Relaxed crystal structures

Cs3Rb(TeO3)2 (P321), relaxed in r2SCAN+rVV10:
{"group": "P321", "cell": {"a": 6.612, "c": 7.854}, "sites": [["Cs", "1a", 0, 0, 0], ["Cs", "2d", "1/3", "2/3", 0.3599], ["Rb", "1b", 0, 0, 0.5], ["Te", "2d", "1/3", "2/3", 0.831], ["O", "6g", 0.1743, 0.7954, 0.723]]}

CsY(TeO3)2 (P-3), relaxed in r2SCAN+rVV10:
{"group": "P-3", "cell": {"a": 5.975, "c": 7.81}, "sites": [["Y", "1a", 0, 0, 0], ["Cs", "1b", 0, 0, 0.5], ["Te", "2d", "1/3", "2/3", 0.2716], ["O", "6g", 0.1981, 0.3431, 0.1748]]}

Cs2Ba(TeO3)2 (R-3m), relaxed in r2SCAN+rVV10:
{"group": "R-3m", "cell": {"a": 6.391, "c": 21.355}, "sites": [["Ba", "3a", 0, 0, 0], ["Cs", "6c", 0, 0, 0.1935], ["Te", "6c", 0, 0, 0.3798], ["O", "18h", 0.8478, 0.1522, 0.4165]]}

CsKTeO3 (P-3m1), relaxed in r2SCAN+rVV10:
{"group": "P-3m1", "cell": {"a": 6.362, "c": 7.483}, "sites": [["K", "1a", 0, 0, 0], ["Cs", "2d", "1/3", "2/3", 0.364], ["K", "1b", 0, 0, 0.5], ["Te", "2d", "1/3", "2/3", 0.8523], ["O", "6i", 0.183, 0.817, 0.7396]]}

NaLiTeO3 (R3), relaxed in r2SCAN+rVV10:
{"group": "R3", "cell": {"a": 5.62, "c": 11.935}, "sites": [["Te", "3a", 0, 0, 0.076], ["Li", "3a", 0, 0, 0.3316], ["Na", "3a", 0, 0, 0.6237], ["O", "9b", 0.271, 0.3119, 0.0047]]}

Cs2Sr(TeO3)2 (R-3m), relaxed in r2SCAN+rVV10:
{"group": "R-3m", "cell": {"a": 6.256, "c": 20.994}, "sites": [["Sr", "3a", 0, 0, 0], ["Cs", "6c", 0, 0, 0.1921], ["Te", "6c", 0, 0, 0.3728], ["O", "18h", 0.8447, 0.1553, 0.4107]]}

Cs2Ca(TeO3)2 (R-3m), relaxed in r2SCAN+rVV10:
{"group": "R-3m", "cell": {"a": 6.112, "c": 20.788}, "sites": [["Ca", "3a", 0, 0, 0], ["Cs", "6c", 0, 0, 0.1907], ["Te", "6c", 0, 0, 0.367], ["O", "18h", 0.8412, 0.1588, 0.4057]]}
